Relaxed structures: Fm-3m MgO(100) on I-42d CuAlS2(110)

9 cells of MgO(100) on 2 of CuAlS2(110), with [01-3] along [1-11]; the film is strained by +2.3% and −3.3% in the plane and +0.6% along its normal. The learned potential PET-MAD placed the film on the substrate, for up to three pairs of terminations. DFT then relaxed up to 6 Å on each side of the interface, with the rest of the substrate held and the rest of the film rigid, and the same atoms of each slab alone.

The strained slab of Fm-3m MgO(100) alone (81 Mg and 81 O atoms), relaxed in r2SCAN+rVV10:
162
Lattice="6.4192 0 0 2.2575 12.1451 0 0 0 30.24" pbc="T T F"
O 3.168 0.583 6.665
Mg 5.076 1.258 6.705
O 0.566 1.932 6.665
Mg 2.474 2.607 6.705
O 4.383 3.282 6.665
Mg 6.291 3.957 6.705
O 1.781 4.631 6.665
Mg 3.689 5.306 6.705
O 5.598 5.981 6.665
Mg 7.506 6.656 6.705
O 2.995 7.33 6.665
Mg 4.904 8.005 6.705
O 6.813 8.68 6.665
Mg 2.302 9.354 6.705
O 4.21 10.029 6.665
Mg 6.119 10.704 6.705
O 8.027 11.379 6.665
Mg 3.517 12.053 6.705
Mg 3.168 0.583 8.793
O 5.076 1.258 8.8
Mg 0.566 1.932 8.793
O 2.474 2.607 8.8
Mg 4.383 3.282 8.793
O 6.291 3.957 8.8
Mg 1.78 4.631 8.793
O 3.689 5.306 8.8
Mg 5.598 5.981 8.793
O 7.506 6.655 8.8
Mg 2.995 7.33 8.793
O 4.904 8.005 8.8
Mg 6.812 8.68 8.793
O 2.302 9.354 8.8
Mg 4.21 10.029 8.793
O 6.119 10.704 8.8
Mg 8.027 11.379 8.793
O 3.517 12.053 8.8
O 3.168 0.583 10.906
Mg 5.076 1.258 10.907
O 0.566 1.932 10.906
Mg 2.474 2.607 10.907
O 4.383 3.282 10.906
Mg 6.291 3.957 10.907
O 1.781 4.631 10.906
Mg 3.689 5.306 10.907
O 5.598 5.981 10.906
Mg 7.506 6.655 10.907
O 2.995 7.33 10.906
Mg 4.904 8.005 10.907
O 6.812 8.68 10.906
Mg 2.302 9.354 10.907
O 4.21 10.029 10.906
Mg 6.119 10.704 10.907
O 8.027 11.379 10.906
Mg 3.517 12.053 10.907
Mg 3.168 0.583 13.015
O 5.076 1.258 13.015
Mg 0.566 1.932 13.015
O 2.474 2.607 13.015
Mg 4.383 3.282 13.015
O 6.291 3.956 13.015
Mg 1.781 4.631 13.015
O 3.689 5.306 13.015
Mg 5.598 5.981 13.015
O 7.506 6.655 13.015
Mg 2.996 7.33 13.015
O 4.904 8.005 13.015
Mg 6.813 8.68 13.015
O 2.302 9.354 13.015
Mg 4.21 10.029 13.015
O 6.119 10.704 13.015
Mg 8.027 11.378 13.015
O 3.517 12.053 13.015
O 3.168 0.583 15.12
Mg 5.076 1.258 15.12
O 0.566 1.932 15.12
Mg 2.474 2.607 15.12
O 4.383 3.282 15.12
Mg 6.291 3.956 15.12
O 1.781 4.631 15.12
Mg 3.689 5.306 15.12
O 5.598 5.981 15.12
Mg 7.506 6.655 15.12
O 2.996 7.33 15.12
Mg 4.904 8.005 15.12
O 6.813 8.68 15.12
Mg 2.302 9.354 15.12
O 4.21 10.029 15.12
Mg 6.119 10.704 15.12
O 8.027 11.378 15.12
Mg 3.517 12.053 15.12
Mg 3.168 0.583 17.225
O 5.076 1.258 17.225
Mg 0.566 1.932 17.225
O 2.474 2.607 17.225
Mg 4.383 3.282 17.225
O 6.291 3.956 17.225
Mg 1.781 4.631 17.225
O 3.689 5.306 17.225
Mg 5.598 5.981 17.225
O 7.506 6.655 17.225
Mg 2.996 7.33 17.225
O 4.904 8.005 17.225
Mg 6.813 8.68 17.225
O 2.302 9.354 17.225
Mg 4.21 10.029 17.225
O 6.119 10.704 17.225
Mg 8.027 11.378 17.225
O 3.517 12.053 17.225
O 3.167 0.583 19.315
Mg 5.075 1.259 19.333
O 0.565 1.932 19.315
Mg 2.473 2.608 19.333
O 4.382 3.281 19.315
Mg 6.29 3.958 19.333
O 1.78 4.631 19.315
Mg 3.688 5.307 19.333
O 5.597 5.981 19.315
Mg 7.505 6.656 19.333
O 2.995 7.33 19.315
Mg 4.903 8.006 19.333
O 6.812 8.679 19.315
Mg 2.301 9.355 19.333
O 4.21 10.029 19.315
Mg 6.118 10.705 19.333
O 8.027 11.378 19.315
Mg 3.516 12.054 19.333
Mg 3.166 0.584 21.434
O 5.075 1.258 21.415
Mg 0.564 1.934 21.434
O 2.473 2.607 21.415
Mg 4.381 3.283 21.434
O 6.29 3.957 21.415
Mg 1.779 4.633 21.434
O 3.687 5.306 21.415
Mg 5.596 5.982 21.434
O 7.504 6.655 21.415
Mg 2.994 7.332 21.434
O 4.902 8.005 21.415
Mg 6.811 8.681 21.434
O 2.3 9.354 21.415
Mg 4.209 10.03 21.434
O 6.117 10.704 21.415
Mg 8.026 11.38 21.434
O 3.515 12.053 21.415
O 3.167 0.584 23.544
Mg 5.075 1.259 23.53
O 0.565 1.933 23.544
Mg 2.473 2.608 23.53
O 4.382 3.283 23.544
Mg 6.29 3.958 23.53
O 1.78 4.632 23.544
Mg 3.688 5.307 23.53
O 5.597 5.981 23.544
Mg 7.505 6.657 23.53
O 2.995 7.331 23.544
Mg 4.903 8.006 23.53
O 6.812 8.68 23.544
Mg 2.301 9.356 23.53
O 4.21 10.03 23.544
Mg 6.118 10.705 23.53
O 8.027 11.379 23.544
Mg 3.516 12.055 23.53
